Relaxed crystal structures

NiAs3 (Im-3), relaxed in r2SCAN+rVV10:
{"group": "Im-3", "cell": {"a": 8.305}, "sites": [["Ni", "8c", 0.25, 0.25, 0.25], ["As", "24g", 0, 0.1501, 0.3467]]}

Sr2NiCu (P63/mmc), relaxed in rev-vdW-DF2:
{"group": "P6_3/mmc", "cell": {"a": 4.216, "c": 15.481}, "sites": [["Sr", "4f", "1/3", "2/3", 0.6233], ["Ni", "2b", 0, 0, 0.25], ["Cu", "2c", "1/3", "2/3", 0.25]]}

Ti5Ni3 (P4/mmm), relaxed in r2SCAN+rVV10:
{"group": "P4/mmm", "cell": {"a": 2.989, "c": 12.636}, "sites": [["Ti", "1a", 0, 0, 0], ["Ti", "2g", 0, 0, 0.2374], ["Ti", "2h", 0.5, 0.5, 0.38], ["Ni", "1b", 0, 0, 0.5], ["Ni", "2h", 0.5, 0.5, 0.1115]]}

NbNiAs2 (Pnma), relaxed in r2SCAN+rVV10:
{"group": "Pnma", "cell": {"a": 5.594, "b": 3.494, "c": 12.524}, "sites": [["Nb", "4c", 0.008, 0.25, 0.1712], ["Ni", "4c", 0.0197, 0.25, 0.4121], ["As", "4c", 0.1466, 0.25, 0.6903], ["As", "4c", 0.1991, 0.25, 0.963]]}

Ti5Ni3 (R-3m), relaxed in r2SCAN+rVV10:
{"group": "R-3m", "cell": {"a": 7.818, "c": 19.453}, "sites": [["Ni", "3a", 0, 0, 0], ["Ti", "9d", 0.5, 0, 0.5], ["Ni", "6c", 0, 0, 0.2163], ["Ni", "18h", 0.1122, 0.8878, 0.0933], ["Ti", "18h", 0.2094, 0.7906, 0.2298], ["Ti", "18h", 0.7973, 0.2027, 0.0208]]}
